Relaxed point defects in In2Se5 (Cc)

Each is one defect in a periodic cell, named by the atoms that it adds and removes. Nearby atoms may have rearranged, and its site needn't be the most stable one. Unless it was free, the lattice is the bulk crystal's, which may come from another functional.

One interstitial In atom (In17Se40, charge +2, atomic moments summing to 0.7 μB), loosely relaxed in r2SCAN+rVV10:
57
Lattice="-6.1367 7.7584 0.0095 -10.2278 -7.7584 0.0159 -4.8738 0 12.228" pbc="T T T"
In -10.216 -7.726 0.031
In -12.303 -0.011 0.053
Se -14.382 -2.927 1.084
Se -9.924 -2.932 1.115
Se -5.825 -2.961 1.226
Se -7.964 4.816 1.295
In -12.274 -5.893 2.165
In -10.205 1.813 2.336
In -6.126 1.839 2.291
In -14.305 1.893 2.338
Se -8.159 0.196 2.727
Se -4.055 0.255 2.7
Se -12.545 -3.409 2.771
Se -12.301 0.232 2.772
Se -16.39 0.306 2.775
Se -8.56 -3.43 2.988
Se -10.498 4.261 3.03
Se -6.461 4.266 3.059
In -13.268 -3.783 5.301
Se -5.091 2.267 5.474
Se -8.901 2.42 5.475
Se -13.043 2.521 5.536
Se -10.92 -5.358 5.654
Se -6.518 -1.7 5.728
Se -10.667 -1.648 5.742
Se -14.693 -1.553 5.827
Se -8.607 6.007 5.816
In -8.534 -0.063 6.016
In -12.603 0.087 6.136
In -16.873 -0.106 6.173
In -4.452 -0.138 6.156
Se -10.36 2.908 7.305
Se -14.41 2.975 7.451
Se -6.448 2.968 7.487
Se -12.245 -4.985 7.695
In -6.521 -1.852 8.425
In -10.585 -1.784 8.427
In -14.67 -1.831 8.602
In -8.563 5.892 8.616
Se -12.645 -0.181 8.844
Se -8.55 -0.202 8.784
Se -16.74 -0.237 8.899
Se -4.481 -0.225 8.864
Se -8.874 3.394 9.108
Se -15.094 -4.292 9.177
Se -12.897 3.494 9.208
Se -10.812 -4.155 9.369
Se -17.694 -2.416 11.545
Se -13.288 -2.462 11.551
Se -9.209 -2.487 11.623
Se -6.934 1.597 11.742
Se -11.294 5.302 11.678
Se -11.028 1.618 11.833
Se -13.071 -6.126 11.869
Se -15.133 1.564 11.873
In -13.05 0 12.213
In -8.983 0.004 12.187

One interstitial In atom (In17Se40, charge -2, atomic moments summing to 0.6 μB), loosely relaxed in r2SCAN+rVV10:
57
Lattice="-6.1367 7.7584 0.0095 -10.2278 -7.7584 0.0159 -4.8738 0 12.228" pbc="T T T"
In -4.029 0.095 0.115
Se -9.966 -2.946 1.12
Se -5.923 -2.89 1.168
Se -14.179 -2.94 1.251
Se -8.01 4.809 1.311
In -14.3 1.782 2.302
In -10.244 1.858 2.294
In -6.122 1.838 2.379
In -12.139 -5.918 2.485
Se -16.305 0.094 2.598
Se -12.247 0.169 2.603
Se -8.206 0.21 2.674
Se -4.053 0.261 2.802
Se -8.495 -3.497 2.89
Se -12.656 -3.452 2.993
Se -10.69 4.27 3.022
Se -6.56 4.233 3.108
Se -10.804 -5.214 5.046
Se -4.936 2.512 5.433
Se -13.009 2.57 5.361
Se -9.001 2.557 5.405
Se -10.642 -1.405 5.72
Se -6.404 -1.395 5.7
Se -14.889 -1.252 5.664
Se -8.534 6.179 5.786
In -8.486 0.128 6.033
In -12.724 0.165 6.088
In -4.251 0.19 6.481
In -16.96 0.352 6.495
In -12.403 -4.09 6.825
Se -14.721 3.065 7.196
Se -10.529 2.94 7.258
Se -6.431 3.005 7.293
Se -12.709 -6.309 8.072
In -14.395 -2.174 8.146
In -6.63 -2.021 8.288
In -8.443 5.734 8.432
In -10.499 -1.515 8.468
Se -12.703 -0.16 8.814
Se -8.387 -0.075 8.774
Se -10.647 -3.96 8.953
Se -16.451 -0.702 9.046
Se -13.154 3.354 9.022
Se -4.581 -0.697 9.068
Se -9.029 3.334 9.09
Se -15.317 -4.411 9.193
Se -13.403 -2.409 11.496
Se -17.651 -2.451 11.614
Se -9.291 -2.302 11.606
Se -11.507 5.284 11.656
Se -13.08 -6.111 11.795
Se -15.113 1.658 11.819
Se -11.012 1.647 11.895
Se -6.927 1.706 11.914
In -17.156 0.025 12.067
In -4.898 0.014 12.095
In -13.057 0.041 12.158

One interstitial Se atom (In16Se41, charge +2), relaxed in r2SCAN+rVV10:
57
Lattice="-6.1367 7.7584 0.0095 -10.2278 -7.7584 0.0159 -4.8738 0 12.228" pbc="T T T"
In -12.328 -0.109 0.056
Se -4.381 4.847 1.007
Se -9.808 -2.973 1.171
Se -5.81 -2.981 1.2
Se -8.131 4.743 1.402
In -12.319 -5.871 2.007
In -14.337 1.835 2.325
In -10.217 1.757 2.303
In -6.173 1.837 2.263
Se -4.087 0.279 2.609
Se -8.173 0.165 2.707
Se -16.47 0.328 2.744
Se -12.394 -3.433 2.8
Se -12.312 0.214 2.794
Se -8.428 -3.488 3.036
Se -10.381 4.238 2.986
Se -6.567 4.226 3.114
Se -12.911 -4.563 4.837
Se -8.881 2.469 5.528
Se -5.195 2.391 5.575
Se -13.077 2.5 5.577
Se -6.529 -1.662 5.699
Se -14.728 -1.629 5.692
Se -10.65 -1.619 5.716
Se -8.608 6.198 5.708
Se -10.698 -5.199 5.876
In -8.562 -0.027 6.028
In -16.753 -0.049 6.135
In -12.682 0.009 6.077
In -4.518 -0.017 6.144
Se -10.396 2.941 7.32
Se -14.37 3.003 7.528
Se -6.476 2.987 7.556
Se -12.273 -4.882 7.831
In -14.67 -1.898 8.388
In -10.603 -1.793 8.388
In -6.514 -1.84 8.367
In -8.569 5.914 8.437
Se -12.688 -0.225 8.803
Se -8.559 -0.217 8.778
Se -4.489 -0.221 8.846
Se -16.726 -0.29 8.858
Se -15.038 -4.282 9.226
Se -12.804 3.524 9.247
Se -8.978 3.493 9.157
Se -10.809 -4.108 9.473
Se -13.197 -2.527 11.591
Se -9.171 -2.507 11.625
Se -6.956 1.527 11.595
Se -17.708 -2.551 11.665
Se -11.221 5.241 11.749
Se -11.081 1.618 11.798
Se -13.068 -6.198 11.861
Se -15.172 1.487 11.852
In -9.038 0.004 12.122
In -13.064 -0.041 12.185
In -4.898 0.013 12.21

One interstitial Se atom (In16Se41, charge +4), loosely relaxed in r2SCAN+rVV10:
57
Lattice="-6.1367 7.7584 0.0095 -10.2278 -7.7584 0.0159 -4.8738 0 12.228" pbc="T T T"
In -0.038 -0.02 0
In -12.333 -0.12 0.077
Se -4.443 4.866 0.94
Se -9.874 -2.996 1.192
Se -5.878 -2.986 1.194
Se -8.215 4.709 1.452
In -12.327 -5.944 2.071
In -6.204 1.847 2.235
In -10.244 1.749 2.272
In -14.343 1.827 2.318
Se -8.195 0.177 2.706
Se -4.128 0.284 2.677
Se -12.328 0.203 2.804
Se -16.462 0.295 2.789
Se -12.492 -3.469 2.867
Se -8.489 -3.502 3.049
Se -10.404 4.246 2.965
Se -6.611 4.228 3.129
Se -12.837 -4.073 5.083
Se -4.969 2.439 5.529
Se -8.89 2.47 5.466
Se -13.031 2.554 5.552
Se -14.639 -1.63 5.693
Se -10.623 -1.58 5.717
Se -6.482 -1.604 5.673
Se -8.643 6.07 5.678
Se -10.774 -5.31 5.884
In -16.801 -0.206 6.03
In -8.519 -0.003 6.037
In -4.447 -0.03 6.149
In -12.631 0.077 6.087
Se -10.352 2.935 7.292
Se -14.37 3.114 7.448
Se -6.377 3.052 7.503
Se -12.284 -5.015 7.867
In -6.487 -1.843 8.348
In -14.638 -1.863 8.431
In -10.599 -1.741 8.386
In -8.545 5.875 8.427
Se -16.72 -0.294 8.784
Se -12.679 -0.177 8.814
Se -8.525 -0.212 8.787
Se -4.441 -0.249 8.847
Se -8.814 3.404 9.082
Se -15.01 -4.283 9.222
Se -12.84 3.517 9.236
Se -10.842 -4.075 9.438
Se -13.25 -2.55 11.618
Se -9.237 -2.525 11.623
Se -17.724 -2.563 11.659
Se -6.966 1.53 11.672
Se -11.252 5.208 11.724
Se -15.195 1.477 11.822
Se -11.091 1.596 11.783
Se -13.09 -6.231 11.868
In -13.091 -0.049 12.196
In -9.058 -0.015 12.152

One interstitial Se atom (In16Se41, charge -2), loosely relaxed in r2SCAN+rVV10:
57
Lattice="-6.1367 7.7584 0.0095 -10.2278 -7.7584 0.0159 -4.8738 0 12.228" pbc="T T T"
In -8.156 0.213 0.041
Se -7.895 4.933 1.02
Se -9.93 -2.868 1.129
Se -5.867 -2.825 1.064
Se -14.038 -2.907 1.183
In -12.267 -5.939 2.498
In -14.283 1.867 2.452
In -10.23 1.897 2.462
Se -4.09 0.157 2.637
Se -16.312 0.194 2.704
Se -12.241 0.201 2.725
Se -8.238 0.187 2.741
In -6.16 1.853 2.702
Se -6.492 4.429 2.826
Se -8.473 -3.39 2.918
Se -10.572 4.404 2.875
Se -12.571 -3.422 2.966
Se -13.212 2.33 5.365
Se -6.285 2.307 5.446
Se -9.347 2.409 5.378
Se -10.865 -5.463 5.472
Se -3.92 2.08 5.473
Se -14.538 -1.724 5.733
Se -6.38 -1.731 5.7
Se -10.408 -1.56 5.701
Se -8.272 5.79 5.707
In -8.232 0.137 6.015
In -4.158 -0.39 6.104
In -16.617 -0.151 6.088
In -12.5 -0.045 6.066
Se -10.871 2.882 7.215
Se -14.699 2.93 7.268
Se -12.449 -4.81 7.493
In -14.49 -1.882 8.433
In -6.347 -1.914 8.437
In -10.373 -1.809 8.374
In -8.18 5.456 8.421
Se -8.325 -0.17 8.746
Se -6.7 3.214 8.677
Se -4.164 -0.486 8.766
Se -16.595 -0.341 8.813
Se -12.475 -0.229 8.797
Se -10.712 -4.238 9.124
Se -9.48 3.263 9.129
Se -13.139 3.429 9.057
Se -14.562 -4.311 9.198
Se -11.295 5.495 11.438
Se -17.472 -2.334 11.549
Se -13.39 -2.202 11.541
Se -9.312 -2.18 11.46
Se -13.019 -6.031 11.916
Se -15.123 1.766 11.928
Se -11.052 1.835 12.025
Se -6.903 1.773 11.956
In -15.086 -7.601 12.211
In -17.112 0.107 12.224
In -9 0.245 12.199

One interstitial Se atom (In16Se41, charge -4), loosely relaxed in r2SCAN+rVV10:
57
Lattice="-6.1367 7.7584 0.0095 -10.2278 -7.7584 0.0159 -4.8738 0 12.228" pbc="T T T"
In -12.228 0.377 0.033
In -15.922 -0.557 0.236
In -8.474 -0.281 0.262
Se -3.948 2.909 0.319
Se -5.997 -2.816 1.093
Se -8.099 4.844 1.055
Se -14.205 -1.923 1.552
Se -10.399 -3.043 1.777
In -5.924 2.004 1.906
In -12.363 -5.865 2.065
In -14.342 1.889 2.45
In -10.087 2.071 2.433
Se -4.126 0.234 2.787
Se -8.139 0.347 2.844
Se -12.123 0.453 2.822
Se -6.762 4.21 2.942
Se -10.694 4.518 2.95
Se -8.386 -3.39 3.074
Se -16.396 0.401 3.081
Se -12.089 -3.605 3.335
Se -13.09 2.261 5.452
Se -9.004 2.409 5.459
Se -4.881 2.384 5.473
Se -11.159 -5.571 5.683
Se -10.544 -1.756 5.828
Se -6.517 -1.703 5.845
Se -8.531 5.961 5.754
Se -14.629 -1.914 5.932
In -8.54 -0.08 5.948
In -4.416 -0.114 5.862
In -16.609 -0.25 6.03
In -12.66 -0.211 6.025
Se -14.528 2.877 7.262
Se -6.339 2.906 7.284
Se -10.45 2.961 7.294
Se -12.399 -4.933 7.591
In -8.519 5.903 8.464
In -10.579 -1.785 8.582
In -6.457 -1.783 8.658
Se -4.386 -0.175 8.708
Se -12.606 -0.127 8.704
Se -8.535 -0.129 8.808
In -14.578 -1.889 8.903
Se -16.696 -0.291 8.892
Se -13.099 3.485 9.054
Se -9.046 3.477 9.132
Se -15.279 -4.363 9.2
Se -10.869 -4.241 9.257
Se -11.552 4.959 11.325
Se -13.661 -2.503 11.42
Se -9.346 -2.255 11.539
Se -11.472 1.214 11.671
Se -6.332 0.972 11.797
Se -17.6 -2.096 11.925
In -8.928 0.301 11.94
Se -13.128 -6.033 11.988
Se -14.992 1.772 11.956

One interstitial Se atom (In16Se41, charge +3, atomic moments summing to 0.7 μB), relaxed in r2SCAN+rVV10:
57
Lattice="-6.1367 7.7584 0.0095 -10.2278 -7.7584 0.0159 -4.8738 0 12.228" pbc="T T T"
In -12.33 -0.125 0.068
Se -4.418 4.857 0.96
Se -9.851 -2.985 1.192
Se -5.866 -2.986 1.196
Se -8.189 4.716 1.424
In -12.328 -5.927 2.037
In -14.345 1.826 2.315
In -10.239 1.752 2.285
In -6.203 1.844 2.251
Se -8.196 0.169 2.709
Se -4.119 0.284 2.662
Se -12.327 0.204 2.8
Se -16.468 0.298 2.764
Se -12.449 -3.483 2.851
Se -8.463 -3.505 3.048
Se -10.394 4.244 2.964
Se -6.603 4.231 3.117
Se -12.828 -4.248 5.027
Se -5.101 2.428 5.537
Se -8.872 2.487 5.495
Se -13.057 2.539 5.577
Se -14.671 -1.632 5.683
Se -10.623 -1.576 5.707
Se -6.508 -1.625 5.684
Se -8.632 6.144 5.684
Se -10.678 -5.269 5.882
In -8.534 0.007 6.04
In -16.77 -0.148 6.066
In -4.492 -0.008 6.133
In -12.653 0.054 6.078
Se -10.363 2.947 7.312
Se -6.42 3.019 7.528
Se -14.356 3.062 7.516
Se -12.256 -5.019 7.839
In -14.649 -1.883 8.402
In -10.602 -1.758 8.371
In -6.498 -1.829 8.358
In -8.564 5.903 8.422
Se -16.719 -0.302 8.816
Se -12.684 -0.198 8.806
Se -8.544 -0.21 8.792
Se -4.464 -0.217 8.837
Se -8.894 3.466 9.132
Se -14.99 -4.295 9.201
Se -12.796 3.538 9.254
Se -10.845 -4.081 9.442
Se -13.241 -2.541 11.61
Se -9.233 -2.523 11.614
Se -6.968 1.518 11.639
Se -17.704 -2.57 11.67
Se -11.23 5.219 11.727
Se -15.191 1.48 11.834
Se -11.092 1.601 11.795
Se -13.082 -6.226 11.86
In -9.06 -0.018 12.144
In -13.087 -0.049 12.193
In -4.907 -0.014 12.216

One interstitial Se atom (In16Se41, charge +1, atomic moments summing to 0.7 μB), loosely relaxed in r2SCAN+rVV10:
57
Lattice="-6.1367 7.7584 0.0095 -10.2278 -7.7584 0.0159 -4.8738 0 12.228" pbc="T T T"
In -10.252 -7.699 0.081
Se -9.764 -2.946 1.024
Se -14.324 -2.876 1.134
Se -5.753 -2.968 1.199
Se -7.954 4.786 1.328
In -12.34 -5.847 2.25
In -10.175 1.804 2.321
In -6.103 1.803 2.305
In -14.3 1.891 2.376
Se -12.286 -3.236 2.63
Se -4.073 0.171 2.629
Se -12.278 0.243 2.746
Se -8.152 0.174 2.707
Se -16.419 0.352 2.816
Se -8.476 -3.402 2.951
Se -10.437 4.243 3.032
Se -6.442 4.228 3.085
Se -13.45 -4.396 4.514
Se -13.097 2.424 5.52
Se -8.906 2.417 5.542
Se -5.27 2.222 5.619
Se -10.81 -5.273 5.726
Se -10.65 -1.667 5.709
Se -6.555 -1.748 5.755
Se -14.787 -1.644 5.757
Se -8.578 6.101 5.814
In -12.697 -0.052 6.066
In -8.561 -0.075 6.052
In -4.502 -0.155 6.202
In -16.778 -0.03 6.207
Se -10.439 2.908 7.318
Se -14.45 2.912 7.454
Se -12.29 -4.842 7.59
Se -6.527 2.934 7.621
In -14.676 -1.904 8.448
In -6.534 -1.901 8.446
In -10.597 -1.838 8.388
In -8.564 5.888 8.575
Se -12.668 -0.24 8.785
Se -8.567 -0.239 8.802
Se -16.731 -0.269 8.925
Se -4.516 -0.261 8.899
Se -12.905 3.442 9.216
Se -9.048 3.439 9.177
Se -15.114 -4.291 9.252
Se -10.821 -4.209 9.316
Se -13.096 -2.453 11.506
Se -17.692 -2.404 11.546
Se -9.128 -2.5 11.614
Se -11.231 5.315 11.735
Se -11.014 1.633 11.828
Se -6.942 1.621 11.759
Se -13.09 -6.112 11.891
Se -15.111 1.561 11.858
In -8.964 0.006 12.141
In -17.192 0.023 12.225
In -13.021 0.008 12.193

One interstitial Se atom (In16Se41, charge -1, atomic moments summing to 0.7 μB), loosely relaxed in r2SCAN+rVV10:
57
Lattice="-6.1367 7.7584 0.0095 -10.2278 -7.7584 0.0159 -4.8738 0 12.228" pbc="T T T"
In -8.152 0.179 0.05
Se -9.931 -2.866 1.136
Se -5.861 -2.829 1.088
Se -7.88 4.912 1.113
Se -14.047 -2.899 1.182
In -12.255 -5.889 2.388
In -14.269 1.883 2.38
In -10.227 1.905 2.442
In -6.124 1.878 2.583
Se -16.324 0.243 2.69
Se -12.245 0.212 2.701
Se -4.064 0.206 2.653
Se -8.201 0.233 2.761
Se -8.48 -3.4 2.927
Se -10.592 4.392 2.917
Se -6.447 4.417 2.911
Se -12.563 -3.409 2.957
Se -13.156 2.339 5.388
Se -9.408 2.393 5.404
Se -10.85 -5.495 5.457
Se -4.08 2.171 5.53
Se -6.425 2.398 5.585
Se -14.544 -1.749 5.724
Se -6.396 -1.687 5.713
Se -10.425 -1.609 5.689
Se -8.352 5.814 5.743
In -12.508 -0.073 6.034
In -8.305 0.114 6.022
In -4.197 -0.307 6.145
In -16.632 -0.205 6.09
Se -14.611 2.919 7.272
Se -10.875 2.924 7.279
Se -12.231 -4.869 7.401
In -14.468 -1.868 8.43
In -6.37 -1.882 8.434
In -10.384 -1.809 8.364
Se -6.568 3.157 8.542
In -8.245 5.477 8.463
Se -4.199 -0.458 8.82
Se -16.601 -0.375 8.813
Se -12.469 -0.213 8.778
Se -8.363 -0.163 8.753
Se -10.679 -4.24 9.127
Se -13.123 3.455 9.078
Se -14.556 -4.316 9.159
Se -9.475 3.282 9.154
Se -17.487 -2.363 11.534
Se -13.379 -2.228 11.541
Se -9.263 -2.243 11.503
Se -11.322 5.461 11.493
Se -13.013 -6.049 11.872
Se -15.112 1.735 11.921
Se -6.915 1.756 11.878
Se -11.04 1.803 12.002
In -15.084 -7.612 12.174
In -17.11 0.083 12.196
In -8.987 0.194 12.2

One interstitial Se atom (In16Se41, charge -3, atomic moments summing to 0.6 μB), loosely relaxed in r2SCAN+rVV10:
57
Lattice="-6.1367 7.7584 0.0095 -10.2278 -7.7584 0.0159 -4.8738 0 12.228" pbc="T T T"
In -4.071 -0.031 0.04
In -8.33 -0.211 0.154
In -16.094 -0.408 0.273
Se -4.131 3.287 0.492
Se -6.092 -2.922 1.112
Se -8.242 4.825 1.153
Se -14.221 -1.917 1.411
Se -10.363 -2.986 1.696
In -12.431 -5.66 2.019
In -5.987 2.102 2.008
In -14.347 1.896 2.411
In -10.111 2.024 2.418
Se -4.103 0.292 2.73
Se -12.16 0.415 2.723
Se -8.086 0.386 2.771
Se -16.447 0.431 2.908
Se -8.377 -3.384 3.028
Se -6.794 4.362 3.015
Se -10.744 4.458 2.967
Se -12.006 -3.514 3.362
Se -13.057 2.252 5.419
Se -4.839 2.313 5.464
Se -8.957 2.398 5.452
Se -11.057 -5.621 5.574
Se -10.516 -1.704 5.776
Se -8.547 5.971 5.837
Se -14.633 -1.917 5.894
Se -6.495 -1.692 5.862
In -12.656 -0.21 6.027
In -16.614 -0.275 6.147
In -4.408 -0.124 6.147
In -8.499 -0.05 6.086
Se -14.495 2.837 7.241
Se -10.407 2.908 7.307
Se -6.298 2.868 7.281
Se -12.345 -4.962 7.452
In -10.561 -1.837 8.5
In -8.504 5.83 8.551
In -6.492 -1.849 8.678
Se -12.588 -0.175 8.702
In -14.53 -1.946 8.836
Se -8.538 -0.187 8.83
Se -16.662 -0.336 8.91
Se -4.39 -0.248 8.873
Se -13.049 3.396 9.028
Se -15.177 -4.419 9.159
Se -10.869 -4.291 9.175
Se -9.005 3.39 9.159
Se -11.712 5.127 11.4
Se -13.617 -2.487 11.457
Se -9.363 -2.464 11.528
Se -6.644 1.124 11.74
Se -11.201 1.228 11.658
Se -17.529 -2.05 11.844
Se -13.21 -6.04 11.919
Se -14.944 1.77 11.91
In -17.108 0.444 12.147

In in place of one Se atom (In17Se39, charge +1), loosely relaxed in r2SCAN+rVV10:
56
Lattice="-6.1367 7.7584 0.0095 -10.2278 -7.7584 0.0159 -4.8738 0 12.228" pbc="T T T"
Se -5.931 -2.879 1.23
Se -14.243 -2.936 1.304
In -10.393 -2.9 1.275
Se -7.85 4.833 1.252
In -14.295 1.927 2.267
In -10.202 1.933 2.325
In -6.111 1.803 2.375
In -12.236 -6.003 2.506
Se -16.267 0.195 2.74
Se -8.217 0.238 2.742
Se -4.075 0.169 2.748
Se -12.261 0.299 2.66
Se -12.581 -3.444 2.996
Se -10.618 4.343 3.037
Se -6.366 4.271 3.041
Se -8.731 -3.514 3.125
Se -10.985 -5.365 5.486
Se -12.961 2.425 5.517
Se -8.95 2.45 5.494
Se -4.835 2.41 5.465
Se -6.562 -1.628 5.707
Se -8.56 6.117 5.732
Se -10.64 -1.636 5.755
Se -14.712 -1.666 5.868
In -8.595 -0.012 6.12
In -4.48 -0.049 6.098
In -16.717 -0.043 6.177
In -12.672 -0.032 6.158
Se -12.441 -4.825 7.336
Se -14.418 2.94 7.344
Se -6.288 2.945 7.306
Se -10.367 2.961 7.366
In -6.518 -1.87 8.381
In -8.553 5.862 8.395
In -10.6 -1.86 8.461
In -14.645 -1.846 8.637
Se -4.478 -0.269 8.821
Se -16.776 -0.26 8.932
Se -12.611 -0.177 8.861
Se -8.559 -0.237 8.856
Se -15.062 -4.336 9.117
Se -10.978 -4.297 9.124
Se -12.984 3.483 9.162
Se -8.871 3.451 9.16
Se -13.659 -2.336 11.522
Se -9.313 -2.431 11.634
Se -11.255 5.305 11.635
Se -13.111 -6.082 11.777
Se -17.416 -2.445 11.813
Se -15.084 1.729 11.844
Se -11.032 1.619 11.895
Se -6.91 1.671 11.951
In -17.143 0.157 12.101
In -15.103 -7.726 12.238
In -13.081 0.041 12.237
In -8.952 0.037 12.213

In in place of one Se atom (In17Se39, charge +3), loosely relaxed in r2SCAN+rVV10:
56
Lattice="-6.1367 7.7584 0.0095 -10.2278 -7.7584 0.0159 -4.8738 0 12.228" pbc="T T T"
In -4.016 -0.099 0.072
Se -7.878 4.869 1.13
Se -6.179 -3 1.311
Se -10.066 -2.904 1.305
Se -14.059 -3.004 1.374
In -12.177 -5.956 2.323
In -6.048 1.794 2.302
In -14.213 1.852 2.295
Se -12.093 0.273 2.4
Se -16.255 0.198 2.716
Se -8.199 0.267 2.682
Se -4.027 0.177 2.754
Se -8.482 -3.464 3.016
Se -6.632 4.186 3.028
Se -10.678 4.444 2.976
Se -12.576 -3.57 3.136
In -10.192 1.929 3.106
Se -13.136 2.359 5.491
Se -8.923 2.39 5.514
Se -4.817 2.438 5.471
Se -10.84 -5.325 5.562
Se -6.556 -1.671 5.728
Se -10.695 -1.632 5.737
Se -8.579 6.119 5.777
Se -14.753 -1.731 5.892
In -16.729 -0.075 6.054
In -8.6 -0.105 6.149
In -4.505 -0.033 6.092
In -12.744 -0.067 6.221
Se -12.395 -4.888 7.34
Se -14.653 2.891 7.311
Se -6.227 2.924 7.345
Se -10.403 2.927 7.353
In -10.633 -1.875 8.433
In -6.535 -1.838 8.42
In -8.565 5.89 8.446
In -14.704 -1.901 8.623
Se -4.495 -0.249 8.832
Se -8.596 -0.257 8.858
Se -12.665 -0.246 8.92
Se -16.755 -0.246 9.025
Se -10.948 -4.316 9.145
Se -12.98 3.431 9.08
Se -8.942 3.451 9.124
Se -15.009 -4.384 9.156
Se -9.614 -2.483 11.541
In -14.161 3.026 11.546
Se -11.205 5.317 11.59
Se -17.537 -2.642 11.709
Se -13.649 -2.168 11.65
Se -13.084 -6.02 11.78
Se -6.932 1.559 11.839
In -17.387 -0.097 11.896
Se -10.916 1.558 11.854
In -15.051 -7.706 12.185
In -13.215 0.311 12.226

In in place of one Se atom (In17Se39, charge -1), relaxed in r2SCAN+rVV10:
56
Lattice="-6.1367 7.7584 0.0095 -10.2278 -7.7584 0.0159 -4.8738 0 12.228" pbc="T T T"
Se -6.116 -2.948 1.246
Se -8.022 4.821 1.189
Se -14.166 -2.959 1.273
In -10.254 -2.048 1.819
In -10.265 1.89 2.284
In -14.367 1.958 2.293
In -12.288 -5.983 2.36
In -6.127 1.881 2.357
Se -16.348 0.228 2.741
Se -4.127 0.184 2.719
Se -12.356 0.3 2.668
Se -8.213 0.263 2.662
Se -10.642 4.326 2.95
Se -6.599 4.307 3.033
Se -12.686 -3.557 3.061
Se -8.259 -3.433 3.065
Se -8.954 2.385 5.423
Se -4.813 2.402 5.431
Se -10.898 -5.435 5.495
Se -13.008 2.283 5.499
Se -6.467 -1.642 5.721
Se -10.56 -1.741 5.797
Se -8.51 6.11 5.796
Se -14.652 -1.764 5.985
In -8.547 -0.069 6.059
In -4.41 -0.038 6.109
In -16.619 -0.106 6.233
In -12.607 -0.15 6.163
Se -12.364 -4.857 7.308
Se -10.37 2.928 7.284
Se -6.272 2.926 7.267
Se -14.379 2.884 7.362
In -6.459 -1.858 8.414
In -8.502 5.855 8.498
In -10.511 -1.861 8.583
Se -4.419 -0.254 8.835
Se -12.515 -0.156 8.844
Se -8.479 -0.198 8.781
In -14.529 -1.895 8.888
Se -16.695 -0.294 8.968
Se -15.069 -4.417 9.096
Se -10.959 -4.322 9.125
Se -8.905 3.413 9.098
Se -12.918 3.474 9.137
Se -13.619 -2.354 11.523
Se -9.362 -2.418 11.532
Se -11.354 5.316 11.609
Se -17.582 -2.446 11.657
Se -13.146 -6.103 11.804
Se -15.149 1.672 11.823
Se -6.976 1.602 11.872
Se -11.03 1.657 11.871
In -13.069 0.043 12.099
In -17.197 0.064 12.149
In -9.019 -0.013 12.222
In -4.897 0.014 12.222

In in place of one Se atom (In17Se39, charge -3), relaxed in r2SCAN+rVV10:
56
Lattice="-6.1367 7.7584 0.0095 -10.2278 -7.7584 0.0159 -4.8738 0 12.228" pbc="T T T"
In -0.093 -0.029 0.084
In -4.121 0.059 0.09
Se -9.84 -2.948 1.178
Se -14.126 -2.942 1.254
Se -8.078 4.812 1.428
Se -5.824 -2.94 1.464
In -10.085 1.796 1.904
In -14.222 1.747 2.265
In -12.254 -5.84 2.449
In -6.246 1.74 2.397
Se -16.384 0.236 2.839
Se -12.241 0.209 2.896
Se -4.071 0.296 2.89
Se -8.507 -3.606 3.049
Se -12.637 -3.395 3.046
Se -8.158 0.091 2.971
Se -6.526 4.197 3.125
Se -10.47 4.138 3.209
Se -11.013 -5.282 5.511
In -12.62 -0.074 5.596
In -8.503 -0.054 5.642
Se -4.969 2.411 5.599
Se -12.983 2.493 5.599
Se -14.755 -1.658 5.694
Se -10.552 -1.72 5.713
Se -8.867 2.493 5.725
Se -8.613 6.086 5.776
Se -6.508 -1.757 5.886
In -16.792 -0.022 6.017
In -4.523 -0.065 6.102
Se -12.534 -4.737 7.285
Se -14.411 2.939 7.428
Se -10.33 2.922 7.532
Se -6.294 2.979 7.524
In -14.616 -1.771 8.355
In -10.541 -1.815 8.386
In -8.545 5.95 8.481
In -6.546 -1.749 8.588
Se -12.595 -0.177 8.662
Se -16.725 -0.182 8.761
Se -8.596 -0.192 8.923
Se -4.45 -0.165 8.86
Se -11.025 -4.232 9.14
Se -14.954 -4.126 9.258
Se -12.981 3.541 9.252
Se -8.906 3.597 9.353
In -15.278 2.311 11.255
In -13.392 0.142 11.542
Se -17.546 -2.582 11.632
Se -13.156 -2.557 11.655
Se -11.506 5.293 11.707
Se -9.277 -2.443 11.792
Se -13.157 -6.297 11.876
In -16.861 -0.007 12.003
Se -11.043 1.607 11.985
Se -6.957 1.663 11.963

In in place of one Se atom (In17Se39, charge +2, atomic moments summing to 0.6 μB), loosely relaxed in r2SCAN+rVV10:
56
Lattice="-6.1367 7.7584 0.0095 -10.2278 -7.7584 0.0159 -4.8738 0 12.228" pbc="T T T"
Se -10.038 -3.026 1.237
Se -7.854 4.963 1.176
Se -6.2 -2.963 1.323
Se -13.976 -2.919 1.329
In -6.214 1.737 2.188
In -12.23 -5.944 2.261
In -14.233 1.831 2.324
Se -16.309 0.218 2.681
Se -4.112 0.229 2.663
Se -8.35 0.256 2.68
Se -12.173 0.269 2.798
Se -8.462 -3.482 3.02
Se -6.589 4.143 3.005
Se -10.648 4.5 2.978
Se -12.552 -3.561 3.115
In -10.265 1.987 3.237
Se -10.831 -5.359 5.544
Se -13.13 2.369 5.532
Se -4.828 2.43 5.467
Se -8.913 2.398 5.572
Se -14.748 -1.743 5.746
Se -6.555 -1.674 5.734
Se -8.597 6.095 5.726
Se -10.666 -1.682 5.762
In -16.738 -0.097 6.126
In -12.732 -0.1 6.124
In -8.604 -0.118 6.137
In -4.493 -0.043 6.063
Se -12.374 -4.885 7.328
Se -14.642 2.904 7.327
Se -10.419 2.917 7.409
Se -6.189 2.891 7.374
In -6.519 -1.817 8.433
In -8.557 5.871 8.414
In -14.703 -1.922 8.452
In -10.651 -1.871 8.464
Se -12.711 -0.256 8.85
Se -4.467 -0.242 8.813
Se -16.747 -0.288 8.874
Se -8.599 -0.252 8.855
Se -12.981 3.457 9.088
Se -14.946 -4.355 9.163
Se -10.958 -4.317 9.155
Se -8.956 3.463 9.176
Se -9.645 -2.422 11.539
In -14.112 3.135 11.624
Se -11.221 5.35 11.588
Se -17.425 -2.51 11.714
Se -13.501 -2.357 11.653
Se -11.209 1.449 11.787
Se -6.915 1.578 11.789
Se -12.857 -6.151 11.857
In -14.967 -7.672 12.162
In -16.829 0.007 12.223
In -8.981 0.007 12.184
In -13.649 0.202 12.222
